Relaxed structures: Ta in Ni

A learned potential found and relaxed each structure, and DFT relaxed its atoms further wherever its forces called for that.

Bulk Ni with one Ta atom (Ni107Ta), relaxed in r2SCAN:
108
Lattice="10.4352 0 0 0 10.4352 0 0 0 10.4352" pbc="T T T"
Ta 0.001 0.003 0.006
Ni 3.483 0.003 0.006
Ni 6.955 0.003 0.006
Ni 5.219 1.743 0.006
Ni 1.776 1.778 0.006
Ni 8.661 1.778 0.006
Ni 0.001 3.484 0.006
Ni 3.504 3.505 0.006
Ni 6.934 3.505 0.006
Ni 1.742 5.22 0.006
Ni 5.219 5.22 0.006
Ni 8.696 5.22 0.006
Ni 3.504 6.935 0.006
Ni 6.934 6.935 0.006
Ni 0.001 6.956 0.006
Ni 1.776 8.662 0.006
Ni 5.219 8.697 0.006
Ni 8.661 8.662 0.006
Ni 5.219 0.003 1.747
Ni 0.001 5.22 1.747
Ni 1.776 0.003 1.781
Ni 8.661 0.003 1.781
Ni 3.487 1.747 1.75
Ni 6.95 1.747 1.75
Ni 0.001 1.778 1.781
Ni 1.746 3.489 1.75
Ni 5.219 3.482 1.75
Ni 8.692 3.489 1.75
Ni 3.481 5.22 1.75
Ni 6.957 5.22 1.75
Ni 1.746 6.952 1.75
Ni 5.219 6.958 1.75
Ni 8.692 6.952 1.75
Ni 0.001 8.662 1.781
Ni 3.487 8.693 1.75
Ni 6.95 8.693 1.75
Ni 0.001 0.003 3.487
Ni 3.504 0.003 3.508
Ni 6.934 0.003 3.508
Ni 1.746 1.747 3.492
Ni 5.219 1.747 3.485
Ni 8.692 1.747 3.492
Ni 0.001 3.505 3.508
Ni 3.482 3.484 3.487
Ni 6.955 3.484 3.487
Ni 1.746 5.22 3.485
Ni 5.219 5.22 3.487
Ni 8.692 5.22 3.485
Ni 0.001 6.935 3.508
Ni 3.482 6.957 3.487
Ni 6.955 6.957 3.487
Ni 1.746 8.693 3.492
Ni 5.219 8.693 3.485
Ni 8.692 8.693 3.492
Ni 1.742 0.003 5.223
Ni 5.219 0.003 5.223
Ni 8.696 0.003 5.223
Ni 0.001 1.743 5.223
Ni 3.481 1.747 5.223
Ni 6.957 1.747 5.223
Ni 1.746 3.482 5.223
Ni 5.219 3.483 5.223
Ni 8.692 3.482 5.223
Ni 0.001 5.22 5.223
Ni 3.482 5.22 5.223
Ni 6.956 5.22 5.223
Ni 1.746 6.958 5.223
Ni 5.219 6.957 5.223
Ni 8.692 6.958 5.223
Ni 0.001 8.697 5.223
Ni 3.481 8.693 5.223
Ni 6.957 8.693 5.223
Ni 3.504 0.003 6.939
Ni 6.934 0.003 6.939
Ni 0.001 3.505 6.939
Ni 0.001 6.935 6.939
Ni 0.001 0.003 6.96
Ni 1.746 1.747 6.955
Ni 5.219 1.747 6.961
Ni 8.692 1.747 6.955
Ni 3.482 3.484 6.96
Ni 6.955 3.484 6.96
Ni 1.746 5.22 6.961
Ni 5.219 5.22 6.96
Ni 8.692 5.22 6.961
Ni 3.482 6.957 6.96
Ni 6.955 6.957 6.96
Ni 1.746 8.693 6.955
Ni 5.219 8.693 6.961
Ni 8.692 8.693 6.955
Ni 1.776 0.003 8.666
Ni 5.219 0.003 8.7
Ni 8.661 0.003 8.666
Ni 3.487 1.747 8.696
Ni 6.95 1.747 8.696
Ni 0.001 1.778 8.666
Ni 1.746 3.489 8.696
Ni 5.219 3.482 8.697
Ni 8.692 3.489 8.696
Ni 0.001 5.22 8.7
Ni 3.481 5.22 8.697
Ni 6.957 5.22 8.697
Ni 1.746 6.952 8.696
Ni 5.219 6.958 8.697
Ni 8.692 6.952 8.696
Ni 0.001 8.662 8.666
Ni 3.487 8.693 8.696
Ni 6.95 8.693 8.696

A periodic bicrystal of Ni with high-angle grain boundaries, with one Ta atom (Ni87Ta), relaxed in r2SCAN:
88
Lattice="6.9568 0 0 0 7.7779 0 -0.029 1.4908 17.7698" pbc="T T T"
Ni 0.013 0.512 0
Ni 3.491 0.523 0.021
Ni 1.749 2.049 0.859
Ni 5.231 2.049 0.858
Ni 0.012 5.936 0.856
Ni 3.49 5.939 0.856
Ni 0.012 3.61 1.379
Ni 3.491 3.603 1.377
Ni 1.75 7.497 1.389
Ni 5.232 7.497 1.389
Ni 0.007 1.227 2.479
Ni 3.486 1.226 2.484
Ni 1.749 5.112 2.478
Ni 5.222 5.112 2.478
Ni 0.002 3.579 3.554
Ni 3.481 3.58 3.554
Ni 1.742 7.466 3.561
Ni 5.22 7.466 3.561
Ni 1.741 2.017 4.119
Ni 5.222 2.017 4.119
Ni 0.003 5.905 4.119
Ni 3.481 5.903 4.123
Ni 0.002 0.477 4.953
Ni 3.48 0.477 4.952
Ni 1.74 4.367 4.951
Ni 5.22 4.367 4.951
Ni 0.001 2.778 5.766
Ni 3.479 2.779 5.759
Ni 1.74 6.663 5.769
Ni 5.218 6.663 5.769
Ni 1.739 1.233 6.502
Ni 5.219 1.233 6.502
Ni 0 5.12 6.508
Ni 3.479 5.12 6.511
Ni 1.739 3.567 7.276
Ni 5.218 3.567 7.276
Ni 0 7.454 7.275
Ni 3.478 7.457 7.276
Ni -0.001 2.004 8.073
Ni 3.477 2.011 8.053
Ni 1.745 5.887 8.079
Ni 5.21 5.887 8.079
Ni -0.002 4.336 8.845
Ni 1.738 8.228 8.833
Ni 5.215 8.228 8.833
Ni 3.476 4.332 8.858
Ni 1.74 2.792 9.589
Ni 5.212 2.792 9.589
Ni -0.003 6.662 9.565
Ni 3.476 6.681 9.593
Ni -0.004 1.198 10.377
Ni 3.475 1.216 10.386
Ni 1.743 5.09 10.413
Ni 5.207 5.091 10.413
Ni -0.005 3.594 11.213
Ni 1.72 7.435 11.198
Ni 5.228 7.435 11.199
Ni 3.474 3.514 11.268
Ni 1.68 2.007 11.805
Ni 5.268 2.007 11.805
Ni -0.004 5.888 11.818
Ni 3.475 5.876 11.812
Ni 1.721 4.344 12.908
Ni 5.218 4.344 12.908
Ni -0.009 8.233 12.91
Ta 3.47 8.281 12.911
Ni 1.672 1.992 14.032
Ni 5.259 1.993 14.032
Ni -0.013 5.874 14.014
Ni 3.465 5.862 14.019
Ni 3.466 3.495 14.531
Ni -0.012 3.576 14.58
Ni 1.711 7.416 14.603
Ni 5.221 7.415 14.603
Ni 1.732 5.073 15.41
Ni 5.198 5.073 15.41
Ni 3.465 8.978 15.441
Ni -0.014 8.958 15.45
Ni 3.464 6.66 16.243
Ni 1.727 2.773 16.251
Ni 5.201 2.773 16.251
Ni -0.014 6.643 16.273
Ni -0.015 4.303 16.937
Ni 3.463 4.301 16.923
Ni 1.726 8.194 16.952
Ni 5.201 8.194 16.952
Ni 1.73 5.886 17.762
Ni 5.195 5.886 17.762

A periodic bicrystal of Ni with high-angle grain boundaries, with one Ta atom (Ni87Ta), relaxed in r2SCAN:
88
Lattice="6.9568 0 0 0 7.7779 0 -0.029 1.4908 17.7698" pbc="T T T"
Ni 0.013 0.416 0.025
Ni 1.755 1.958 0.819
Ni 5.226 1.958 0.819
Ni 0.012 5.848 0.844
Ni 3.49 5.841 0.852
Ni 0.013 3.507 1.377
Ni 3.491 3.507 1.384
Ni 1.759 7.406 1.394
Ni 5.223 7.406 1.394
Ni 0.007 1.201 2.477
Ni 3.486 1.203 2.475
Ni 1.744 5.079 2.478
Ni 5.227 5.079 2.478
Ni 0.003 3.612 3.56
Ni 3.481 3.61 3.562
Ni 1.742 7.506 3.568
Ni 5.22 7.506 3.568
Ni 1.742 2.05 4.121
Ni 5.221 2.05 4.121
Ni 0.003 5.937 4.115
Ni 3.481 5.937 4.115
Ni 0.002 0.522 4.962
Ni 3.48 0.522 4.963
Ni 1.74 4.409 4.961
Ni 5.22 4.409 4.961
Ni 0.001 2.83 5.779
Ni 3.479 2.83 5.778
Ni 1.74 6.718 5.775
Ni 5.219 6.718 5.775
Ni 1.738 1.293 6.521
Ni 5.219 1.293 6.521
Ni 0 5.18 6.517
Ni 3.479 5.181 6.514
Ni 1.739 3.631 7.295
Ni 5.216 3.631 7.295
Ni -0.001 7.524 7.288
Ni 3.478 7.524 7.29
Ni -0.001 2.075 8.105
Ni 3.477 2.077 8.096
Ni 1.739 5.966 8.087
Ni 5.215 5.966 8.087
Ni -0.002 4.417 8.858
Ni 3.476 4.419 8.861
Ni 1.738 8.31 8.867
Ni 5.215 8.31 8.866
Ni 1.744 2.876 9.62
Ni 5.207 2.875 9.62
Ni -0.003 6.774 9.596
Ni 3.476 6.768 9.602
Ni -0.004 1.29 10.447
Ni 3.475 1.302 10.433
Ni 1.736 5.189 10.413
Ni 5.214 5.189 10.412
Ni -0.005 3.641 11.207
Ni 1.757 7.542 11.243
Ni 5.19 7.542 11.242
Ni 3.474 3.654 11.29
Ni -0.005 6.014 11.808
Ni 3.474 5.984 11.835
Ni 1.744 2.111 11.875
Ni 5.204 2.111 11.875
Ni 1.636 4.454 12.833
Ni 5.303 4.454 12.832
Ni -0.009 8.186 12.868
Ni 3.47 8.32 12.92
Ni 1.599 1.78 14.045
Ni 5.333 1.778 14.045
Ni -0.012 5.796 14.018
Ni 3.466 5.854 14.011
Ta 3.468 3.362 14.163
Ni -0.013 3.459 14.53
Ni 1.705 7.306 14.577
Ni 5.226 7.305 14.577
Ni 1.737 4.969 15.387
Ni 5.193 4.969 15.387
Ni 3.465 8.846 15.409
Ni -0.013 8.84 15.518
Ni 1.726 2.663 16.226
Ni 5.202 2.663 16.226
Ni 3.464 6.534 16.253
Ni -0.014 6.559 16.261
Ni -0.015 4.2 16.912
Ni 3.464 4.187 16.892
Ni 1.747 8.083 16.951
Ni 5.18 8.083 16.951
Ni 3.463 1.906 17.754
Ni 1.724 5.78 17.755
Ni 5.201 5.78 17.755

A periodic bicrystal of Ni with high-angle grain boundaries, with one Ta atom (Ni87Ta), relaxed in r2SCAN:
88
Lattice="6.9568 0 0 0 7.7779 0 -0.029 1.4908 17.7698" pbc="T T T"
Ni 1.778 1.961 0.824
Ni 5.201 1.961 0.823
Ni 0.011 5.861 0.779
Ni 3.489 5.851 0.874
Ni 0.011 3.481 1.349
Ni 3.49 3.525 1.383
Ni 1.755 7.394 1.404
Ni 5.226 7.394 1.404
Ni 0.007 1.282 2.428
Ni 1.639 5.031 2.405
Ni 5.332 5.032 2.404
Ni 3.486 1.128 2.482
Ni 3.481 3.538 3.558
Ni 0.003 3.612 3.563
Ni 1.61 7.607 3.581
Ni 5.353 7.609 3.581
Ta 3.483 6.029 3.785
Ni 0.003 5.937 4.143
Ni 1.719 2.084 4.163
Ni 5.244 2.085 4.162
Ni 3.481 0.552 4.963
Ni 1.753 4.421 4.951
Ni 5.208 4.421 4.951
Ni 0.002 0.558 5.067
Ni 0.001 2.835 5.805
Ni 3.479 2.855 5.8
Ni 1.743 6.729 5.773
Ni 5.216 6.729 5.773
Ni 1.758 1.294 6.548
Ni 5.2 1.294 6.547
Ni 0.001 5.18 6.518
Ni 3.479 5.191 6.495
Ni 1.742 3.632 7.297
Ni 5.214 3.632 7.297
Ni 0 7.512 7.332
Ni 3.478 7.509 7.296
Ni -0.001 2.055 8.103
Ni 3.478 2.059 8.112
Ni 1.742 5.945 8.089
Ni 5.213 5.945 8.089
Ni -0.002 4.391 8.864
Ni 3.477 4.388 8.878
Ni 1.74 8.275 8.879
Ni 5.213 8.275 8.879
Ni 1.736 2.842 9.614
Ni 5.216 2.842 9.614
Ni -0.002 6.726 9.618
Ni 3.476 6.725 9.613
Ni -0.003 1.246 10.432
Ni 3.475 1.244 10.435
Ni 1.735 5.136 10.425
Ni 5.216 5.136 10.425
Ni -0.004 3.591 11.252
Ni 3.474 3.589 11.257
Ni 1.735 7.477 11.26
Ni 5.213 7.477 11.26
Ni 1.733 2.028 11.835
Ni 5.217 2.029 11.835
Ni -0.004 5.916 11.833
Ni 3.475 5.914 11.831
Ni 1.731 4.344 12.906
Ni 5.209 4.344 12.906
Ni -0.009 8.231 12.914
Ni 3.47 8.233 12.912
Ni 1.724 1.917 14.012
Ni 5.206 1.917 14.013
Ni -0.013 5.808 14.009
Ni 3.465 5.813 14.008
Ni -0.013 3.479 14.524
Ni 3.466 3.48 14.528
Ni 1.725 7.371 14.537
Ni 5.205 7.371 14.537
Ni 1.727 5.009 15.393
Ni 5.202 5.009 15.393
Ni -0.014 8.903 15.412
Ni 3.464 8.899 15.401
Ni 1.726 2.698 16.229
Ni 5.201 2.698 16.229
Ni -0.015 6.59 16.219
Ni 3.463 6.589 16.229
Ni -0.015 4.223 16.901
Ni 3.463 4.228 16.914
Ni 1.73 8.119 16.926
Ni 5.196 8.119 16.926
Ni 1.723 5.804 17.738
Ni 5.201 5.805 17.737
Ni -0.016 1.93 17.765
Ni 3.462 1.912 17.751

A periodic bicrystal of Ni with high-angle grain boundaries, with one Ta atom (Ni95Ta), relaxed in r2SCAN:
96
Lattice="7.3788 0 0 0 7.3788 0 0 0 19.0574" pbc="T T T"
Ni 0.616 0.803 0.337
Ni 3.079 0.792 0.368
Ni 5.532 0.792 0.368
Ni 1.841 2.883 0.888
Ni 4.305 2.883 0.909
Ni 6.77 2.883 0.888
Ni 0.616 4.918 1.508
Ni 3.073 4.914 1.506
Ni 5.538 4.914 1.506
Ni 1.843 6.949 2.098
Ni 4.305 6.945 2.108
Ni 6.768 6.949 2.098
Ni 0.616 1.648 2.601
Ni 3.074 1.65 2.611
Ni 5.537 1.65 2.611
Ni 1.845 3.701 3.227
Ni 4.305 3.705 3.233
Ni 6.766 3.701 3.227
Ni 0.616 5.699 3.877
Ni 3.075 5.703 3.878
Ni 5.536 5.703 3.878
Ni 1.844 0.454 4.36
Ni 4.305 0.455 4.365
Ni 6.766 0.454 4.36
Ni 0.616 2.439 4.857
Ni 3.076 2.439 4.862
Ni 5.535 2.439 4.862
Ni 1.847 6.158 5.91
Ni 4.305 6.159 5.913
Ni 6.764 6.158 5.91
Ni 0.616 4.166 6.38
Ni 3.076 4.166 6.381
Ni 5.535 4.166 6.381
Ni 1.846 2.062 6.901
Ni 4.305 2.058 6.907
Ni 6.765 2.062 6.901
Ni 0.616 0.062 7.527
Ni 3.077 0.06 7.537
Ni 5.534 0.06 7.537
Ni 1.847 5.373 8.144
Ni 4.305 5.373 8.147
Ni 6.764 5.373 8.144
Ni 0.616 3.307 8.668
Ni 3.076 3.304 8.667
Ni 5.535 3.304 8.667
Ni 1.847 1.285 9.262
Ni 4.305 1.281 9.282
Ni 6.764 1.285 9.262
Ni 0.616 6.623 9.833
Ni 3.079 6.616 9.852
Ni 5.532 6.616 9.852
Ni 1.847 4.53 10.409
Ni 4.305 4.53 10.407
Ni 6.764 4.53 10.409
Ni 0.616 2.509 11.02
Ni 3.073 2.513 11.028
Ni 5.538 2.513 11.028
Ni 1.854 0.484 11.564
Ni 4.305 0.476 11.619
Ni 6.757 0.484 11.564
Ni 0.616 5.782 12.063
Ni 3.081 5.759 12.11
Ni 5.529 5.759 12.11
Ni 1.828 3.725 12.788
Ni 4.305 3.731 12.753
Ni 6.783 3.725 12.788
Ni 0.616 1.683 13.395
Ni 3.084 1.742 13.413
Ni 5.527 1.742 13.413
Ni 1.881 7.004 13.758
Ni 6.73 7.004 13.758
Ni 4.305 6.964 13.876
Ni 3.064 4.987 14.403
Ni 5.547 4.987 14.403
Ni 0.616 5.179 14.35
Ni 1.901 1.104 15.445
Ni 6.71 1.104 15.445
Ni 4.305 1.223 15.472
Ta 0.616 3.189 15.57
Ni 3.094 3.232 15.937
Ni 5.517 3.232 15.937
Ni 1.857 5.369 16.456
Ni 4.305 5.355 16.452
Ni 6.754 5.369 16.456
Ni 0.616 7.343 17.101
Ni 3.097 7.359 17.138
Ni 5.514 7.359 17.138
Ni 1.84 2.044 17.671
Ni 4.305 2.04 17.713
Ni 6.771 2.044 17.671
Ni 0.616 4.105 18.169
Ni 3.077 4.108 18.217
Ni 5.534 4.108 18.217
Ni 1.843 6.13 18.827
Ni 4.305 6.128 18.838
Ni 6.768 6.13 18.827

A periodic bicrystal of Ni with high-angle grain boundaries, with one Ta atom (Ni95Ta), relaxed in r2SCAN:
96
Lattice="7.3788 0 0 0 7.3788 0 0 0 19.0574" pbc="T T T"
Ni 0.616 0.802 0.343
Ni 3.075 0.803 0.34
Ni 5.536 0.803 0.34
Ni 1.845 2.89 0.893
Ni 4.305 2.891 0.897
Ni 6.766 2.89 0.893
Ni 0.616 4.923 1.487
Ni 3.075 4.924 1.491
Ni 5.536 4.924 1.491
Ni 1.846 6.954 2.085
Ni 4.305 6.955 2.086
Ni 6.765 6.954 2.085
Ni 0.616 1.654 2.598
Ni 3.075 1.654 2.598
Ni 5.536 1.654 2.598
Ni 1.845 3.713 3.22
Ni 4.305 3.713 3.22
Ni 6.766 3.713 3.22
Ni 0.616 5.711 3.859
Ni 3.076 5.711 3.864
Ni 5.535 5.711 3.864
Ni 1.845 0.458 4.348
Ni 6.766 0.458 4.348
Ni 4.305 0.459 4.352
Ni 0.616 2.441 4.848
Ni 3.073 2.445 4.845
Ni 5.538 2.445 4.845
Ni 1.845 6.159 5.895
Ni 4.305 6.159 5.899
Ni 6.766 6.159 5.895
Ni 0.616 4.16 6.365
Ni 3.077 4.167 6.367
Ni 5.534 4.167 6.367
Ni 1.849 2.053 6.892
Ni 4.305 2.058 6.869
Ni 6.762 2.053 6.892
Ni 0.616 0.055 7.525
Ni 3.075 0.054 7.525
Ni 5.536 0.054 7.525
Ni 1.835 5.361 8.12
Ni 4.305 5.376 8.137
Ni 6.776 5.361 8.12
Ni 0.616 3.302 8.658
Ni 3.075 3.31 8.652
Ni 5.535 3.31 8.652
Ni 4.305 1.286 9.238
Ni 1.845 1.275 9.261
Ni 6.766 1.275 9.261
Ni 0.616 6.623 9.846
Ni 3.065 6.607 9.838
Ni 5.546 6.607 9.838
Ni 4.305 4.54 10.397
Ni 1.828 4.558 10.395
Ni 6.783 4.558 10.395
Ni 0.616 2.503 10.995
Ni 3.053 2.537 10.99
Ni 5.558 2.537 10.99
Ni 1.829 0.475 11.611
Ni 6.782 0.475 11.611
Ta 4.305 0.49 11.707
Ni 3.06 5.721 12.128
Ni 5.551 5.721 12.128
Ni 0.616 5.773 12.123
Ni 1.817 3.696 12.737
Ni 4.305 3.7 12.725
Ni 6.794 3.696 12.737
Ni 0.616 1.701 13.414
Ni 3.045 1.783 13.477
Ni 5.566 1.783 13.477
Ni 1.86 6.955 13.88
Ni 6.751 6.955 13.88
Ni 4.305 6.912 14.012
Ni 3.067 4.921 14.38
Ni 5.544 4.921 14.38
Ni 0.616 4.973 14.377
Ni 1.836 1.226 15.463
Ni 6.775 1.226 15.463
Ni 4.305 1.264 15.471
Ni 0.616 3.244 15.906
Ni 3.069 3.236 15.936
Ni 5.541 3.236 15.936
Ni 4.305 5.343 16.431
Ni 1.847 5.358 16.428
Ni 6.764 5.358 16.428
Ni 0.616 7.348 17.092
Ni 3.079 7.351 17.08
Ni 5.532 7.351 17.08
Ni 1.843 2.04 17.691
Ni 4.305 2.045 17.701
Ni 6.768 2.04 17.691
Ni 0.616 4.115 18.198
Ni 3.074 4.115 18.209
Ni 5.537 4.115 18.209
Ni 1.847 6.141 18.809
Ni 4.305 6.141 18.809
Ni 6.764 6.141 18.809

A periodic bicrystal of Ni with high-angle grain boundaries, with one Ta atom (Ni95Ta), relaxed in r2SCAN:
96
Lattice="7.3788 0 0 0 7.3788 0 0 0 19.0574" pbc="T T T"
Ni 0.616 0.843 0.32
Ni 3.076 0.843 0.32
Ni 5.535 0.844 0.329
Ni 1.846 2.935 0.872
Ni 4.307 2.935 0.874
Ni 6.763 2.935 0.874
Ni 0.618 4.977 1.464
Ni 3.074 4.977 1.464
Ni 5.535 4.986 1.451
Ni 1.846 6.992 2.059
Ni 4.302 7 2.079
Ni 6.769 7 2.079
Ni 0.616 1.696 2.568
Ni 3.076 1.696 2.568
Ni 5.535 1.7 2.586
Ni 1.846 3.766 3.181
Ni 4.323 3.79 3.17
Ni 6.748 3.79 3.17
Ni 0.623 5.757 3.87
Ni 3.068 5.757 3.87
Ni 5.535 5.771 3.856
Ni 1.846 0.515 4.331
Ni 4.305 0.495 4.355
Ni 6.765 0.495 4.355
Ni 0.577 2.519 4.778
Ni 3.115 2.519 4.778
Ni 5.535 2.502 4.82
Ni 1.846 6.22 5.925
Ni 4.32 6.179 5.914
Ni 6.75 6.179 5.914
Ni 0.615 4.188 6.392
Ni 3.076 4.188 6.392
Ni 5.535 4.152 6.4
Ta 1.846 1.882 6.793
Ni 4.322 2.002 6.871
Ni 6.749 2.002 6.871
Ni 5.535 0.001 7.579
Ni 0.573 7.325 7.627
Ni 3.119 7.325 7.627
Ni 1.846 5.312 8.179
Ni 4.323 5.284 8.177
Ni 6.748 5.284 8.177
Ni 0.618 3.243 8.669
Ni 3.074 3.243 8.669
Ni 5.535 3.232 8.682
Ni 1.846 1.205 9.324
Ni 4.308 1.222 9.293
Ni 6.763 1.222 9.293
Ni 0.615 6.543 9.905
Ni 3.076 6.543 9.905
Ni 5.535 6.557 9.881
Ni 1.846 4.467 10.437
Ni 4.314 4.48 10.452
Ni 6.756 4.48 10.452
Ni 0.616 2.445 11.028
Ni 3.076 2.445 11.028
Ni 5.535 2.443 11.027
Ni 4.304 0.413 11.627
Ni 6.767 0.413 11.627
Ni 1.846 0.405 11.656
Ni 0.618 5.719 12.154
Ni 3.074 5.719 12.154
Ni 5.535 5.73 12.152
Ni 1.846 3.661 12.763
Ni 4.306 3.663 12.763
Ni 6.765 3.663 12.763
Ni 0.615 1.662 13.388
Ni 3.077 1.662 13.388
Ni 5.535 1.66 13.385
Ni 1.846 6.93 13.93
Ni 4.305 6.935 13.913
Ni 6.766 6.935 13.913
Ni 0.614 4.94 14.385
Ni 3.077 4.94 14.385
Ni 5.535 4.945 14.383
Ni 1.846 1.295 15.428
Ni 4.307 1.29 15.428
Ni 6.763 1.29 15.428
Ni 0.615 3.273 15.934
Ni 3.077 3.273 15.934
Ni 5.535 3.275 15.93
Ni 1.846 5.402 16.413
Ni 4.305 5.403 16.413
Ni 6.765 5.403 16.413
Ni 0.616 0.023 17.051
Ni 3.076 0.023 17.051
Ni 5.535 0.023 17.056
Ni 1.846 2.078 17.679
Ni 4.307 2.078 17.68
Ni 6.764 2.078 17.68
Ni 0.615 4.16 18.19
Ni 3.076 4.16 18.19
Ni 5.535 4.161 18.185
Ni 1.846 6.189 18.778
Ni 4.305 6.193 18.783
Ni 6.765 6.193 18.783

A periodic bicrystal of Ni with high-angle grain boundaries, with one Ta atom (Ni99Ta), relaxed in r2SCAN:
100
Lattice="7.3788 -2.4596 0 2.4596 7.3788 0 0 0 17.9104" pbc="T T T"
Ni 7.381 -2.443 0.031
Ni 2.439 0.019 0.043
Ni 4.934 0.021 0.033
Ni 7.379 -0.006 0.043
Ni 2.466 2.464 0.033
Ni 4.922 2.477 0.033
Ni 7.377 2.489 0.033
Ni 4.91 4.932 0.033
Ni 7.404 4.934 0.043
Ni 2.464 4.959 0.043
Ni 3.692 -1.213 1.72
Ni 8.611 1.247 1.72
Ni 6.167 -1.227 1.788
Ni 1.219 1.232 1.788
Ni 3.71 1.256 1.78
Ni 6.142 1.265 1.78
Ni 3.702 3.689 1.78
Ni 6.134 3.697 1.78
Ni 8.625 3.721 1.788
Ni 3.677 6.18 1.788
Ni 2.523 0.02 3.455
Ni 4.926 -0.041 3.455
Ni 7.378 0.077 3.455
Ni 2.405 2.472 3.455
Ni 7.439 2.481 3.455
Ni 2.465 4.876 3.455
Ni 7.321 4.933 3.455
Ni 4.917 4.994 3.455
Ni 7.381 -2.443 3.676
Ni 4.922 2.477 3.67
Ni 3.692 -1.213 5.321
Ni 8.611 1.247 5.321
Ni 7.097 -0.764 5.536
Ni 1.681 0.301 5.536
Ni 5.206 0.801 5.536
Ni 3.246 2.192 5.536
Ni 6.598 2.761 5.536
Ni 4.638 4.152 5.536
Ni 8.163 4.652 5.536
Ni 2.747 5.717 5.536
Ni 5.394 -0.972 7.208
Ni 3.453 0.49 7.208
Ni 6.908 1.008 7.208
Ni 1.473 2.004 7.208
Ni 8.371 2.949 7.208
Ni 2.935 3.945 7.208
Ni 6.39 4.463 7.208
Ni 4.449 5.925 7.208
Ni 7.381 -2.443 7.266
Ni 4.922 2.477 7.272
Ni 3.692 -1.213 8.958
Ni 7.127 -0.706 8.952
Ni 1.739 0.272 8.952
Ni 5.172 0.74 8.964
Ni 8.611 1.247 8.958
Ni 3.186 2.227 8.964
Ni 6.658 2.726 8.964
Ni 4.672 4.213 8.964
Ni 8.105 4.682 8.952
Ni 2.717 5.659 8.952
Ni 7.381 -2.443 10.649
Ni 5.401 -0.992 10.698
Ni 3.448 0.486 10.707
Ni 6.913 1.003 10.707
Ni 1.453 1.998 10.698
Ni 4.922 2.477 10.653
Ni 8.39 2.955 10.698
Ni 2.931 3.95 10.707
Ni 6.396 4.467 10.707
Ni 4.443 5.945 10.698
Ni 7.107 -0.765 12.389
Ni 1.68 0.292 12.389
Ni 5.202 0.779 12.37
Ni 3.224 2.196 12.37
Ni 6.62 2.757 12.37
Ni 4.641 4.174 12.37
Ni 8.163 4.661 12.389
Ni 2.737 5.718 12.389
Ni 3.692 -1.213 12.608
Ni 8.611 1.247 12.608
Ni 7.381 -2.443 14.273
Ta 4.922 2.477 14.278
Ni 4.91 -0.092 14.499
Ni 2.533 0.083 14.483
Ni 7.315 0.087 14.483
Ni 2.353 2.489 14.499
Ni 7.49 2.465 14.499
Ni 2.529 4.866 14.483
Ni 7.311 4.87 14.483
Ni 4.934 5.045 14.499
Ni 3.692 -1.213 16.247
Ni 6.158 -1.245 16.18
Ni 1.2 1.241 16.18
Ni 3.689 1.25 16.213
Ni 6.149 1.244 16.213
Ni 8.611 1.247 16.247
Ni 3.695 3.709 16.213
Ni 6.155 3.703 16.213
Ni 8.644 3.712 16.18
Ni 3.686 6.198 16.18

A periodic bicrystal of Ni with high-angle grain boundaries, with one Ta atom (Ni99Ta), relaxed in r2SCAN:
100
Lattice="7.3788 -2.4596 0 2.4596 7.3788 0 0 0 17.9104" pbc="T T T"
Ni 0.118 0.067 0.027
Ni 2.561 0.072 0.033
Ni 5.037 0.089 0.025
Ni 7.479 0.074 0.02
Ni 2.573 2.519 0.03
Ni 5.029 2.54 0.029
Ni 7.47 2.548 0.027
Ni 2.588 5.011 0.035
Ni 5.026 4.986 0.029
Ni 7.489 4.976 0.023
Ni 3.791 -1.145 1.722
Ni 1.328 3.776 1.716
Ni 6.267 -1.178 1.756
Ni 1.32 1.285 1.776
Ni 3.809 1.308 1.778
Ni 6.246 1.317 1.787
Ni 3.81 3.742 1.764
Ni 6.239 3.744 1.783
Ni 8.726 3.767 1.779
Ni 3.787 6.236 1.793
Ni 5.049 -0.003 3.45
Ni 7.488 0.107 3.442
Ni 2.501 2.552 3.417
Ni 2.583 4.918 3.449
Ni 5.03 5.03 3.447
Ni 7.424 5.01 3.42
Ni 2.627 0.101 3.502
Ni 7.54 2.556 3.498
Ni 0.061 0.04 3.65
Ni 4.978 2.496 3.653
Ni 8.56 1.211 5.325
Ni 6.103 6.132 5.33
Ni 6.974 -0.802 5.477
Ni 1.586 0.23 5.533
Ni 3.14 2.117 5.528
Ni 6.51 2.689 5.536
Ni 4.514 4.116 5.476
Ni 8.062 4.579 5.53
Ni 5.087 0.765 5.56
Ni 2.624 5.686 5.56
Ni 5.299 -1.024 7.205
Ni 3.349 0.434 7.219
Ni 6.811 0.949 7.202
Ni 1.366 1.945 7.189
Ni 8.271 2.894 7.222
Ni 2.836 3.889 7.196
Ni 6.288 4.412 7.185
Ni 4.343 5.871 7.195
Ni 4.815 2.439 7.256
Ni 9.726 4.9 7.263
Ni 5.065 0.689 8.95
Ni 3.083 2.182 8.937
Ni 6.543 2.685 8.939
Ni 4.573 4.159 8.95
Ni 2.617 5.593 8.942
Ni 6.025 6.101 8.939
Ni 7.028 -0.761 8.96
Ni 1.621 0.217 8.954
Ni 8.501 1.18 8.952
Ni 7.996 4.633 8.956
Ni 4.788 2.437 10.642
Ni 5.266 -1.045 10.693
Ni 3.325 0.445 10.673
Ni 6.78 0.952 10.696
Ni 1.355 1.959 10.724
Ni 8.266 2.873 10.675
Ni 2.839 3.905 10.709
Ni 6.285 4.377 10.722
Ni 9.73 4.878 10.651
Ni 4.363 5.86 10.704
Ni 1.639 0.2 12.389
Ni 4.97 0.792 12.351
Ni 3.069 2.168 12.392
Ni 6.464 2.619 12.395
Ni 4.526 4.111 12.444
Ni 8.041 4.445 12.408
Ni 2.67 5.698 12.373
Ta 6.898 -0.806 12.57
Ni 8.545 1.25 12.609
Ni 6.167 6.09 12.614
Ni 4.968 2.508 14.297
Ni 0.12 -0.001 14.355
Ni 2.659 0.098 14.445
Ni 7.535 2.581 14.441
Ni 5.077 0.033 14.507
Ni 2.5 2.545 14.539
Ni 2.588 4.913 14.49
Ni 5.042 5.031 14.488
Ni 7.471 5.043 14.524
Ni 7.512 0.128 14.621
Ni 6.273 -1.174 16.222
Ni 3.8 -1.137 16.231
Ni 1.349 1.268 16.206
Ni 3.804 1.315 16.189
Ni 6.236 1.353 16.191
Ni 3.817 3.743 16.191
Ni 6.248 3.763 16.169
Ni 8.735 3.766 16.185
Ni 3.812 6.214 16.182
Ni 1.36 3.805 16.264
